Relaxed surfaces of Bi2Mg4O9 (Pbcn)

Miller indices refer to the conventional cell with roughly a = 9.2 Å, b = 5.3 Å, c = 14.4 Å. A slab's termination, or an adsorbate's site, needn't be the most stable one. Unless it was free, the lattice is the bulk crystal's, which may come from another functional.

A (214) slab (40 Bi, 80 Mg and 180 O atoms), relaxed in r2SCAN:
300
Lattice="13.9306 0 0 2.1722 20.006 0 0 0 27.0489" pbc="T T F"
O 2.874 18.296 7.035
O 13.326 8.763 7.335
O 8.485 4.577 7.396
Bi 7.958 9.393 7.369
O 6.708 13.279 7.419
O 7.296 7.462 7.611
O 9.913 8.238 7.594
O 3.66 11.659 7.645
O 13.742 18.246 7.639
O 6.604 14.569 7.767
O 0.269 1.361 7.862
Mg 8.905 6.448 7.944
Bi 15.391 19.453 7.852
O 14.751 11.47 8.002
O 3.415 14.659 8.043
Mg 3.227 16.631 8.02
O 8.397 0.998 8.085
O 11.615 0.956 8.114
O 5.13 4.463 8.15
Mg 5.718 6.384 8.118
O 10.816 18.308 8.212
O 4.348 7.845 8.325
Mg 14.041 16.301 8.311
Mg 12.25 19.699 8.299
Bi 2.255 12.951 8.376
O 14.345 14.201 8.424
Bi 6.065 18.557 8.356
Mg 4.23 9.995 8.472
Mg 13.137 12.486 8.499
Mg 5.173 2.532 8.554
Bi 8.401 2.964 8.574
Bi 11.781 8.674 8.555
Mg 14.778 9.55 8.614
O 1.552 4.017 8.702
O 11.768 10.886 8.708
O 7.946 17.578 8.67
Mg 9.176 19.435 8.724
O 5.287 0.547 8.822
Mg 1.896 2.077 8.846
O 12.655 4.024 8.871
Mg 14.123 5.43 8.921
O 6.173 10.212 8.912
O 8.788 10.712 8.872
Mg 10.218 12.133 8.944
Mg 8.099 15.508 8.972
O 4.867 16.896 9.032
O 1.203 7.26 9.074
O 11.536 13.568 9.144
O 8.709 13.503 9.273
Mg 5.038 14.918 9.263
O 15.667 16.813 9.254
O 2.504 0.228 9.433
Bi 7.081 12.137 9.42
Bi 12.85 2.089 9.461
O 12.25 6.768 9.478
O 10.058 3.358 9.583
Mg 11.146 5.007 9.617
O 2.695 9.572 9.728
O 12.751 16.206 9.703
O 6.728 3.015 9.761
O 9.572 6.301 9.796
O 3.735 2.673 9.943
O 6.427 5.977 9.936
Bi 3.1 7.393 9.899
O 15.494 19.769 9.878
O 5.482 13.195 9.985
Bi 11.169 17.379 10.005
O 13.473 9.315 10.14
O 9.635 16.025 10.184
Mg 5.124 4.515 10.254
O 12.348 19.25 10.325
O 2.517 12.749 10.36
Mg 13.046 14.372 10.367
O 3.478 5.536 10.546
O 10.833 9.016 10.471
O 0.733 2.167 10.572
Mg 2.067 4.133 10.624
O 13.487 12.356 10.601
O 6.82 15.76 10.599
O 6.403 18.618 10.637
O 9.625 18.878 10.643
Mg 10.131 14.12 10.67
Bi 4.075 0.732 10.799
Mg 9.121 10.022 10.823
Mg 8.107 17.524 10.81
Mg 14.05 7.526 10.86
Mg 3.257 19.966 10.915
O 14.357 5.399 10.982
Mg 6.102 9.612 11.049
Bi 12.221 10.779 10.956
O 10.331 11.75 11.025
Bi 7.981 6.283 11.134
O 7.811 8.47 11.12
Mg 5.12 17.086 11.122
O 11.687 1.721 11.153
O 3.911 15.28 11.156
Bi 2.047 16.274 11.186
Mg 11.041 7.178 11.258
O 4.556 8.309 11.313
O 7.425 11.259 11.312
Mg 14.111 19.612 11.291
Mg 4.133 13.058 11.407
O 8.623 1.649 11.462
Mg 10.082 2.987 11.508
O 11.273 4.898 11.631
O 3.348 18.016 11.569
O 1.916 7.898 11.732
O 4.615 11.049 11.686
O 14.662 14.765 11.656
Mg 6.975 2.68 11.807
Mg 15.106 12.748 11.79
O 11.691 14.456 11.807
O 5.689 1.157 11.919
Bi 3.004 9.773 11.951
O 14.618 17.76 12.025
Bi 11.046 19.754 12.026
O 8.365 4.425 12.054
O 2.537 0.669 12.233
O 5.553 4.113 12.233
O 8.838 13.871 12.183
O 11.399 17.56 12.191
O 12.729 7.197 12.38
O 1.429 10.899 12.41
O 2.295 3.621 12.505
Bi 7.176 14.922 12.505
O 13.655 0.265 12.596
Bi 13.165 4.993 12.604
O 9.527 6.953 12.565
O 8.265 16.861 12.743
Mg 1.096 2.05 12.796
Mg 9.122 12.03 12.789
O 5.596 13.628 12.781
O 9.449 9.984 12.929
O 12.448 10.37 12.901
O 6.862 6.683 12.95
O 5.624 16.446 13.045
O 12.921 19.824 13.05
Mg 6.039 11.616 13.111
Mg 12.05 1.671 13.22
O 13.41 3.108 13.185
Mg 5.07 7.632 13.214
O 2.789 13.438 13.18
O 6.27 9.416 13.328
Mg 13.104 17.58 13.34
Mg 10.09 5.138 13.388
Bi 8.141 8.458 13.366
Mg 4.137 15.095 13.38
O 2.435 16.236 13.394
O 10.409 2.963 13.483
Bi 2.247 18.396 13.494
Bi 3.951 3.976 13.555
O 9.719 19.409 13.566
Mg 7.024 4.792 13.709
O 3.763 6.136 13.655
Mg 2.061 7.277 13.669
O 13.858 12.956 13.721
Bi 11.987 13.914 13.683
Mg 10.039 17.234 13.66
Mg 5.906 0.695 13.829
Mg 15.058 14.74 13.835
O 3.409 8.934 13.869
Mg 14.089 10.756 13.938
O 6.719 19.264 13.864
O 7.207 2.548 13.999
O 14.505 5.926 14.004
O 7.681 12.002 14.148
O 10.68 12.388 14.12
O 13.267 15.689 14.099
Mg 2.93 0.316 14.253
O 11.863 5.511 14.306
O 14.533 8.744 14.268
Mg 11.007 10.342 14.26
Bi 6.963 17.379 14.444
O 4.302 2.101 14.453
Bi 12.952 7.45 14.544
O 10.602 15.419 14.484
O 3.903 18.751 14.544
O 4.769 11.473 14.639
O 7.4 15.176 14.669
O 1.488 1.697 14.816
O 14.576 18.259 14.816
O 8.73 4.812 14.858
O 11.291 8.501 14.866
Bi 9.082 2.618 15.023
O 5.511 4.612 15.024
O 11.764 17.947 14.995
O 12.268 1.209 15.13
Bi 3.194 12.599 15.098
O 8.437 7.916 15.242
Mg 13.153 19.692 15.242
Mg 5.022 9.624 15.259
O 4.282 14.474 15.317
O 5.467 7.608 15.393
O 1.583 11.324 15.363
O 8.856 17.474 15.418
O 2.85 4.356 15.48
Mg 10.047 19.385 15.541
O 9.333 0.717 15.587
Mg 2.065 9.314 15.642
O 12.704 11.113 15.737
O 1.642 14.063 15.736
Mg 6.017 2.76 15.758
Mg 9.087 15.194 15.791
O 6.27 0.645 15.896
Mg 1.078 5.286 15.927
Bi 4.151 6.098 15.863
O 2.287 7.092 15.893
O 12.317 13.902 15.929
Bi 12.148 16.09 15.915
O 9.797 10.623 16.024
Mg 14.026 12.76 15.999
Mg 2.941 2.406 16.134
Bi 7.907 11.593 16.093
O 5.771 16.973 16.067
Bi 13.881 1.634 16.249
Mg 12.022 4.848 16.239
Mg 11.007 12.35 16.226
Mg 6.079 14.846 16.189
O 10.503 3.494 16.406
O 13.726 3.754 16.412
O 13.308 6.612 16.45
Mg 9.997 8.252 16.379
O 6.642 10.016 16.448
Mg 4.131 18.239 16.425
O 3.293 0.199 16.477
O 2.72 16.836 16.503
O 9.296 13.356 16.578
O 7.781 3.122 16.724
Mg 7.083 8 16.682
O 3.681 9.623 16.689
Mg 15.004 17.857 16.795
O 10.493 6.347 16.865
O 6.656 13.057 16.909
Bi 8.959 4.993 17.044
O 14.646 9.177 17.064
Bi 3.098 14.979 17.149
O 13.701 16.395 17.113
O 2.463 19.699 17.106
O 4.634 2.603 17.171
O 7.378 6.166 17.346
O 3.503 12.801 17.321
O 10.557 16.072 17.253
O 13.4 19.357 17.288
Mg 8.982 17.365 17.432
O 10.07 19.014 17.466
Bi 5.106 0.277 17.588
O 1.522 2.138 17.616
Bi 13.048 10.235 17.629
O 7.879 15.604 17.571
O 4.462 5.559 17.795
Mg 1.16 7.455 17.786
O 11.42 8.869 17.776
O 8.593 8.804 17.905
O 1.33 5.476 18.017
O 4.995 15.112 17.975
Mg 12.029 6.865 18.076
Mg 9.91 10.239 18.105
O 13.956 12.16 18.137
Mg 6.006 16.942 18.127
Mg 2.13 0.29 18.203
O 12.669 1.819 18.227
O 11.34 11.66 18.176
O 7.473 18.348 18.178
Mg 10.952 2.937 18.325
O 8.36 11.486 18.34
O 4.646 18.355 18.347
O 12.182 4.794 18.379
Mg 5.35 12.822 18.435
Bi 8.348 13.698 18.494
Bi 11.727 19.408 18.475
Mg 14.956 19.84 18.495
O 5.784 8.171 18.625
Mg 6.992 9.886 18.55
Mg 1.968 12.377 18.577
Bi 14.064 3.815 18.693
Mg 6.087 6.071 18.738
Bi 3.943 9.421 18.673
O 1.85 14.527 18.724
Mg 7.879 2.673 18.75
O 9.312 4.064 18.837
O 6.341 1.41 18.935
Mg 14.411 15.988 18.931
O 14.998 17.909 18.899
O 9.56 1.368 18.964
Mg 2.971 5.741 19.029
O 2.783 7.713 19.006
O 5.378 10.902 19.047
Mg 11.223 15.924 19.105
O 3.757 1.005 19.187
Bi 4.738 2.919 19.197
O 13.524 7.803 19.282
O 6.386 4.126 19.41
O 2.538 10.713 19.404
O 12.832 14.91 19.438
O 10.215 14.134 19.455
O 13.42 9.093 19.63
Bi 12.17 12.979 19.68
O 6.802 13.609 19.714
O 11.644 17.795 19.653
O 3.324 4.077 20.014

A (102) slab (16 Bi, 32 Mg and 72 O atoms), relaxed in r2SCAN with the first 54 atoms held:
120
Lattice="5.2953 0 0 0 23.2056 0 0 0 25.787" pbc="T T F"
Mg 2.611 5.752 10.911
Mg 2.685 17.355 10.911
O 1.842 11.344 10.966
O 3.454 22.947 10.966
O 1.918 3.82 11.096
O 3.52 7.486 11.07
O 3.377 15.422 11.096
O 1.775 19.089 11.07
Bi 2.618 9.257 11.195
Bi 2.678 20.86 11.195
Bi 0.03 3.142 11.586
Bi 5.265 14.745 11.586
Mg 5.269 10.934 11.672
Mg 0.026 22.537 11.672
Mg 5.258 6.982 11.898
Mg 0.037 18.585 11.898
O 0.73 8.926 11.962
O 4.566 20.529 11.962
O 0.806 1.173 12.115
O 4.319 4.935 12.111
O 4.489 12.776 12.115
O 0.976 16.538 12.111
Mg 2.674 0.573 12.668
Mg 2.622 12.175 12.668
O 3.624 10.159 12.831
O 1.672 21.762 12.831
O 3.764 2.272 12.894
O 1.531 13.875 12.894
O 1.672 5.988 12.956
O 3.624 17.591 12.956
Mg 2.674 3.971 13.119
Mg 2.622 15.574 13.119
O 0.806 3.371 13.673
O 0.976 11.211 13.676
O 4.489 14.974 13.673
O 4.319 22.814 13.676
O 4.566 7.221 13.825
O 0.73 18.824 13.825
Mg 0.037 9.165 13.889
Mg 5.258 20.767 13.889
Mg 0.026 5.213 14.115
Mg 5.269 16.816 14.115
Bi 0.03 1.402 14.201
Bi 5.265 13.004 14.201
Bi 2.678 6.89 14.592
Bi 2.618 18.492 14.592
O 1.918 0.724 14.691
O 1.775 8.66 14.717
O 3.377 12.327 14.691
O 3.52 20.263 14.717
O 3.454 4.803 14.821
O 1.842 16.406 14.821
Mg 2.685 10.395 14.876
Mg 2.611 21.997 14.876
O 1.527 6.682 7.228
O 3.395 10.178 7.394
O 1.769 21.809 7.441
Mg 2.649 8.178 7.794
O 0.504 19.311 7.788
Mg 2.31 19.985 7.939
O 4.581 0.126 8.103
O 4.511 7.792 8.067
O 0.622 11.692 8.105
O 4.448 15.555 8.06
O 0.784 3.941 8.238
Mg 0.067 2.059 8.383
Mg 5.097 9.682 8.441
Mg 5.153 13.489 8.368
Mg 0.028 21.439 8.418
Bi 0.09 5.938 8.485
O 1.945 1.641 8.619
O 3.269 13.217 8.64
Bi 0.062 17.369 8.557
Bi 2.492 11.312 8.826
Bi 2.716 23.017 8.862
O 1.986 16.904 9.026
O 3.538 5.205 9.111
Mg 2.579 3.483 9.206
O 1.673 9.265 9.211
Mg 2.695 15.006 9.235
O 3.553 20.818 9.185
O 0.89 14.256 9.852
O 4.3 2.45 9.967
O 4.126 10.376 10.07
O 1.131 21.934 10.063
O 4.44 17.989 10.23
O 0.891 6.397 10.263
O 4.404 9.75 15.524
O 0.856 21.363 15.557
O 1.169 5.771 15.717
O 4.164 17.419 15.724
O 0.996 13.697 15.82
O 4.406 1.891 15.935
Mg 2.6 1.141 16.552
O 3.622 6.882 16.576
Mg 2.717 12.664 16.581
O 1.743 18.534 16.602
O 1.757 10.942 16.676
O 3.309 22.449 16.761
Bi 2.579 16.336 16.925
Bi 2.803 4.835 16.961
O 2.027 2.93 17.147
O 3.351 14.506 17.168
Bi 5.233 21.983 17.23
Mg 0.198 6.464 17.346
Bi 5.206 10.209 17.302
Mg 0.142 2.658 17.419
Mg 5.228 14.088 17.404
Mg 5.267 17.914 17.369
O 4.511 12.206 17.549
O 0.847 0.592 17.727
O 4.674 4.455 17.682
O 0.784 8.355 17.72
O 0.714 16.021 17.684
Mg 2.986 19.367 17.849
Mg 2.646 7.969 17.993
O 4.791 20.041 17.999
O 3.527 17.544 18.346
O 1.9 5.969 18.393
O 3.768 9.465 18.559

A (011) slab (24 Bi, 48 Mg and 108 O atoms), relaxed in r2SCAN:
180
Lattice="9.0499 0 0 0 15.4575 0 0 0 29.9442" pbc="T T F"
O 6.261 15.35 7.506
O 3.194 0.359 7.625
Mg 1.556 12.151 7.555
O 8.99 15.364 7.762
Mg 7.622 13.894 7.891
Bi 8.933 6.71 8.001
O 3.2 12.797 8.11
O 7.645 9.605 8.161
Bi 4.515 14.413 8.163
O 1.669 10.339 8.303
O 5.936 12.883 8.308
O 8.954 12.517 8.435
Mg 1.539 0.591 8.715
O 4.443 9.935 8.654
Mg 7.616 0.903 8.788
Mg 2.904 8.692 8.806
O 9.002 4.838 8.894
Mg 6.012 8.679 8.906
O 4.433 7.366 8.974
O 1.432 7.465 9.1
O 3.152 4.368 9.155
O 5.814 4.548 9.253
O 7.388 7.087 9.353
Bi 8.906 10.478 9.424
Bi 4.593 2.865 9.64
Mg 3.265 11.319 9.554
Mg 1.316 3.722 9.679
O 0.133 1.908 9.752
O 6.144 1.616 9.879
O 7.525 14.527 9.97
O 2.905 1.76 10.145
O 1.622 14.695 10.107
Mg 7.525 5.182 10.207
O 4.639 14.528 10.213
Bi 4.4 5.85 10.319
Mg 6.034 12.881 10.332
O 1.383 11.705 10.634
Bi 0.16 13.442 10.611
O 6.16 9.076 10.837
O 2.908 9.351 10.823
O 7.735 11.817 10.763
O 0.1 9.175 11.011
Mg 1.444 7.61 11.103
O 4.554 11.686 11.054
Mg 6.003 0.099 11.27
Mg 7.571 7.794 11.316
Mg 3.073 15.335 11.275
O 4.463 3.759 11.5
O 8.958 6.297 11.514
O 6.053 6.106 11.641
O 2.929 6.403 11.58
O 1.323 3.633 11.686
O 7.682 3.767 11.712
Bi 8.918 1.982 11.854
Bi 4.648 9.667 11.981
Mg 2.995 2.587 12.215
Mg 1.482 10.301 12.156
O 7.48 0.713 12.396
O 4.446 0.948 12.369
O 6.153 13.599 12.377
O 1.579 0.964 12.602
O 8.987 13.586 12.647
O 2.928 13.854 12.581
Mg 5.951 4.28 12.746
Mg 7.576 11.941 12.825
Bi 0.094 4.9 13
Bi 4.402 12.603 13.054
O 3.18 10.793 13.216
O 7.435 8.098 13.274
O 1.594 8.409 13.264
O 5.86 10.933 13.283
O 4.422 8.243 13.467
O 0.015 10.749 13.517
Mg 3.038 6.718 13.561
Mg 7.592 14.653 13.711
Mg 5.981 6.898 13.823
Mg 1.483 14.44 13.765
O 9.024 2.898 13.898
O 4.587 5.399 13.991
O 3.162 2.71 14.222
O 5.855 2.873 14.244
O 7.419 5.219 14.165
O 1.589 5.53 14.159
Bi 4.662 1.063 14.422
Bi 8.915 8.736 14.446
Mg 1.435 1.691 14.636
Mg 3.04 9.369 14.688
O 0.085 0.029 14.838
O 7.461 12.697 14.845
O 6.128 15.251 14.877
O 2.936 0.039 15.099
O 4.61 12.708 15.107
O 1.603 12.943 15.067
Mg 7.565 3.367 15.256
Mg 5.96 11.045 15.308
Bi 4.39 4 15.498
Bi 0.137 11.674 15.523
O 1.331 9.864 15.701
O 7.687 10.026 15.722
O 6.114 7.207 15.786
O 2.894 7.517 15.779
O 0.062 7.338 15.953
O 4.499 9.838 16.046
Mg 1.456 5.839 16.121
Mg 3.067 13.541 16.233
Mg 6.008 13.754 16.179
O 4.54 1.988 16.427
Mg 7.563 6.018 16.383
O 8.947 4.494 16.477
O 1.335 1.803 16.661
O 7.705 1.943 16.729
O 6.119 4.327 16.681
O 2.91 4.638 16.67
Bi 8.927 0.134 16.891
Bi 4.619 7.836 16.944
Mg 3.051 0.795 17.12
Mg 1.426 8.456 17.198
O 6.104 11.773 17.343
O 4.462 14.608 17.298
O 7.453 14.34 17.364
O 2.955 12.023 17.548
O 8.971 11.788 17.576
O 1.628 14.595 17.568
Mg 7.52 10.15 17.729
Mg 6.007 2.435 17.788
Bi 0.123 3.07 17.963
Bi 4.393 10.754 18.09
O 3.157 8.969 18.232
O 1.528 6.631 18.303
O 5.848 9.103 18.258
O 7.454 6.334 18.365
O 4.433 6.439 18.43
O 8.988 8.977 18.445
Mg 3.046 4.943 18.628
Mg 1.478 12.637 18.674
Mg 7.598 12.859 18.669
Mg 5.969 5.127 18.841
O 0.029 1.05 18.89
O 4.625 3.562 18.933
O 7.433 3.386 19.121
O 1.635 3.66 19.108
O 3.21 0.92 19.181
O 5.908 1.031 19.31
Bi 4.685 14.752 19.333
Bi 8.925 6.886 19.626
Mg 1.509 15.313 19.612
Mg 3 7.555 19.737
O 0.114 13.666 19.731
O 7.43 10.976 19.799
O 6.146 13.499 19.838
O 3 13.667 19.974
O 1.619 11.12 20.065
O 4.658 10.828 20.192
Mg 5.841 9.014 20.265
Bi 0.068 9.872 20.304
Mg 7.79 1.417 20.39
Bi 4.381 2.258 20.52
O 2.863 5.649 20.591
O 1.289 8.188 20.691
O 5.957 5.271 20.844
O 7.677 8.369 20.789
Mg 1.487 4.058 21.038
O 8.958 5.37 20.971
Mg 7.429 4.045 21.139
O 4.477 7.899 21.05
Mg 3.091 11.833 21.156
Mg 6.064 12.145 21.229
O 8.968 2.802 21.291
O 4.429 0.22 21.51
O 6.194 2.397 21.641
O 1.411 15.311 21.636
O 3.121 3.131 21.783
Bi 9.039 13.781 21.782
O 7.725 15.397 21.834
Bi 4.408 6.026 21.943
Mg 3.097 14.3 22.054
O 4.465 12.83 22.182
O 7.719 12.377 22.319
Mg 6.081 0.585 22.389
O 1.736 12.844 22.438

A (211) slab (32 Bi, 64 Mg and 144 O atoms), relaxed in r2SCAN:
240
Lattice="13.9306 0 0 4.0257 14.9241 0 0 0 29.5885" pbc="T T F"
O 6.288 7.538 7.376
O 9.574 5.449 7.509
Bi 7.952 6.5 7.894
O 11.037 2.421 7.962
O 3.523 7.317 8.141
Mg 5.044 6.027 8.183
O 14.707 7.162 8.209
O 6.697 4.992 8.286
Bi 12.99 2.942 8.404
Mg 2.181 5.787 8.634
O 16.545 13.577 8.59
Mg 9.8 1.193 8.778
O 8.342 2.443 8.761
Mg 9.897 3.903 8.778
O 11.684 7.611 8.843
Mg 5.042 8.591 8.839
O 3.47 12.528 8.783
O 5.6 2.298 8.931
O 3.795 4.746 9.098
O 2.363 2.03 9.172
Bi 13.147 6.345 9.241
Mg 16.035 8.292 9.24
O 12.631 14.608 9.23
Bi 8.207 13.526 9.287
Mg 7.005 0.966 9.36
O 14.547 4.743 9.386
Mg 7.005 3.64 9.636
O 11.869 4.531 9.55
O 8.505 7.475 9.559
O 14.145 11.825 9.686
O 13.326 1.492 9.822
O 6.379 9.617 9.847
O 3.539 9.493 9.879
Bi 3.99 2.771 10.026
Mg 4.987 12.984 10.045
O 5.439 6.978 10.066
O 11.54 11.697 10.136
O 9.784 14.516 10.085
Mg 10.286 7.787 10.213
Mg 1.213 1.011 10.334
Mg 15.932 12.521 10.28
O 8.383 11.844 10.425
O 6.451 14.24 10.388
O 14.585 8.953 10.487
O 10.441 1.61 10.599
Bi 13.058 10.241 10.594
O 8.779 4.204 10.675
O 2.298 6.674 10.671
Bi 12.862 13.301 10.752
Mg 7.085 8.029 10.86
Mg 12.074 0.499 10.976
O 5.547 4.097 11.077
Bi 4.189 5.747 11.133
Mg 9.958 10.876 11.09
O 17.57 13.936 11.137
O 11.396 9.182 11.181
O 7.238 1.743 11.277
O 13.327 6.444 11.317
Mg 15.036 5.009 11.383
Mg 7.043 10.735 11.382
O 5.191 11.612 11.397
O 14.787 13.78 11.525
O 2.879 4.066 11.56
O 10.577 6.408 11.615
Mg 11.961 4.798 11.656
O 8.667 9.295 11.656
O 4.298 1.629 11.835
Bi 3.945 9.837 11.833
O 16.458 11.483 11.885
Mg 5.96 0.113 11.986
Bi 9.135 2.354 11.965
Mg 14.973 7.759 12.082
O 1.532 1.513 12.236
O 7.359 6.641 12.244
O 13.275 11.452 12.243
O 13.655 3.925 12.431
O 5.772 9.016 12.427
O 11.641 13.774 12.358
Mg 2.931 0.006 12.457
Bi 8.934 5.44 12.462
Mg 6.061 2.881 12.617
Mg 11.933 7.573 12.622
O 10.52 3.852 12.722
O 12.267 1.144 12.782
O 8.582 13.892 12.791
Bi 4.07 12.823 12.889
O 4.427 6.355 13.017
O 2.627 8.745 12.986
O 10.156 11.236 13.038
Mg 3.028 2.781 13.117
Mg 14.958 12.096 13.118
O 7.845 3.682 13.205
O 13.542 8.549 13.241
O 15.342 6.114 13.267
O 9.365 1.029 13.465
Bi 13.89 2.045 13.483
O 7.478 11.057 13.457
O 5.707 13.779 13.5
Mg 11.916 12.023 13.612
Mg 6.062 7.222 13.654
Bi 9.024 9.457 13.727
Mg 15.003 14.9 13.739
O 6.346 1.088 13.795
O 4.27 10.932 13.829
O 10.649 8.316 13.944
O 12.18 5.914 13.99
O 16.377 13.403 13.997
O 4.719 3.395 14.086
Mg 3.018 7.104 14.18
Bi 8.849 12.551 14.244
Mg 11.967 14.772 14.193
O 1.497 3.33 14.397
Bi 14.041 5.033 14.428
Mg 5.991 9.99 14.389
O 13.631 13.244 14.358
O 9.31 5.696 14.533
O 3.18 1.027 14.564
O 7.442 8.431 14.581
Mg 10.99 4.29 14.683
O 15.09 10.811 14.678
O 12.771 3.32 14.91
Mg 2.941 9.841 14.906
O 6.488 5.701 15.007
O 10.751 13.104 15.024
O 4.621 8.435 15.056
O 0.3 0.887 15.23
Mg 7.939 4.141 15.2
Bi 13.82 9.098 15.161
O 12.433 10.801 15.192
Bi 5.081 1.58 15.345
Mg 10.912 7.027 15.408
Mg 5.989 14.283 15.396
O 9.212 10.737 15.502
O 11.484 0.728 15.591
O 3.282 5.815 15.644
O 15.681 8.217 15.599
O 9.66 3.199 15.76
O 7.585 13.043 15.794
Mg 16.884 14.155 15.85
Bi 4.907 4.674 15.861
Mg 7.869 6.909 15.935
Mg 2.014 2.108 15.977
O 8.223 0.352 16.089
O 6.453 3.075 16.131
Bi 13.971 12.086 16.106
O 4.566 13.102 16.123
O 14.319 5.582 16.347
O 12.519 8.017 16.322
O 6.085 10.449 16.383
Mg 12.903 2.035 16.471
Mg 10.903 11.35 16.472
O 3.775 2.895 16.551
O 11.304 5.386 16.602
O 9.504 7.777 16.572
Bi 9.861 1.308 16.7
O 5.349 0.239 16.798
O 15.594 12.988 16.806
O 3.411 10.279 16.867
Mg 1.998 6.559 16.967
Mg 7.87 11.25 16.971
Bi 4.997 8.691 17.126
Mg 10.999 14.125 17.132
O 2.289 0.358 17.23
O 8.159 5.115 17.162
O 14.206 10.206 17.158
O 14.587 2.679 17.345
O 6.572 7.49 17.345
O 12.399 12.618 17.353
Mg 12.888 6.372 17.507
Bi 4.796 11.777 17.623
Mg 7.971 14.018 17.603
O 11.403 2.648 17.703
Bi 9.986 4.294 17.755
O 9.633 12.502 17.753
O 5.264 4.836 17.933
Mg 15.9 9.333 17.933
O 3.353 7.723 17.973
O 11.051 10.066 18.028
O 13.074 0.351 18.064
O 8.739 2.519 18.191
Mg 6.888 3.396 18.206
Mg 12.825 9.122 18.206
O 14.534 7.688 18.272
O 6.693 12.388 18.312
O 2.535 4.949 18.407
O 10.291 0.195 18.452
Mg 3.972 3.255 18.498
Bi 9.742 8.384 18.456
O 8.384 10.034 18.511
Mg 15.788 13.632 18.613
Mg 6.846 6.102 18.728
Bi 1.069 0.83 18.837
O 11.633 7.457 18.918
O 5.152 9.927 18.913
Bi 14.803 3.89 18.995
O 3.489 12.521 18.99
O 13.277 5.178 19.102
O 5.547 2.287 19.163
O 11.505 14.815 19.201
Mg 11.93 1.61 19.309
Mg 12.718 13.12 19.255
Mg 3.645 6.344 19.376
Mg 8.943 1.147 19.544
O 2.391 2.434 19.452
O 8.492 7.154 19.522
O 8.172 14.54 19.503
Bi 9.941 11.36 19.563
O 7.551 4.514 19.742
O 10.392 4.638 19.709
O 14.535 12.639 19.766
O 13.717 2.306 19.903
O 5.426 6.657 20.029
O 15.992 9.6 20.038
Mg 6.926 10.491 19.952
O 13.315 9.388 20.202
Mg 6.926 13.166 20.229
Bi 5.723 0.605 20.302
Mg 11.827 5.839 20.348
Bi 14.715 7.787 20.348
O 11.568 12.101 20.417
O 5.326 14.447 20.359
O 10.136 9.385 20.49
Mg 8.888 5.54 20.75
O 2.247 6.52 20.746
O 8.331 11.833 20.658
O 10.461 1.603 20.805
Mg 4.033 10.228 20.81
O 5.589 11.688 20.828
Mg 4.13 12.938 20.811
O 11.317 0.555 20.999
Mg 11.75 8.344 20.954
Bi 14.871 11.189 21.185
O 7.233 9.139 21.302
O 10.408 6.814 21.448
O 13.154 6.969 21.379
Mg 8.886 8.104 21.406
O 16.824 11.711 21.626
Bi 5.979 7.631 21.695
O 4.357 8.682 22.08
O 7.643 6.593 22.212

A (001) slab (8 Bi, 16 Mg and 36 O atoms), relaxed in r2SCAN:
60
Lattice="5.2953 0 0 0 9.0499 0 0 0 28.7953" pbc="T T F"
Mg 0.185 5.861 7.736
Mg 2.833 7.714 7.736
O 2.06 5.992 7.81
O 4.708 7.583 7.81
O 1.934 0.122 8.412
O 4.581 4.403 8.412
O 4.426 1.547 8.573
O 1.778 2.978 8.573
Bi 2.748 4.59 9.225
Bi 0.101 8.985 9.225
Mg 2.738 1.509 9.705
Mg 0.09 3.016 9.705
O 0.891 1.343 10.737
O 3.539 3.182 10.737
O 1.132 4.559 10.745
O 3.78 9.016 10.745
O 3.477 5.924 10.756
O 0.829 7.65 10.756
Mg 0.027 5.99 11.661
Mg 2.674 7.585 11.661
Bi 0.035 0.166 12.319
Bi 2.683 4.359 12.319
O 1.7 6.109 13.018
O 4.348 7.466 13.018
O 4.565 4.625 13.132
O 1.918 8.949 13.132
O 4.421 1.592 13.367
O 1.774 2.933 13.367
Mg 2.677 1.469 14.3
Mg 0.029 3.056 14.3
Mg 5.266 5.994 14.495
Mg 2.618 7.581 14.495
O 3.522 6.117 15.429
O 0.874 7.458 15.429
O 3.378 0.1 15.664
O 0.73 4.424 15.664
O 0.948 1.584 15.777
O 3.595 2.941 15.777
Bi 2.612 4.691 16.476
Bi 5.26 8.884 16.476
Mg 2.621 1.465 17.134
Mg 5.268 3.06 17.134
O 4.466 1.399 18.039
O 1.818 3.125 18.039
O 1.516 0.034 18.05
O 4.163 4.491 18.05
O 1.756 5.868 18.058
O 4.404 7.707 18.058
Mg 5.205 6.034 19.091
Mg 2.558 7.541 19.091
Bi 5.195 0.065 19.57
Bi 2.547 4.46 19.57
O 3.517 6.072 20.222
O 0.869 7.503 20.222
O 0.714 4.647 20.383
O 3.362 8.928 20.383
O 0.588 1.467 20.986
O 3.235 3.058 20.986
Mg 2.462 1.336 21.06
Mg 5.11 3.189 21.06
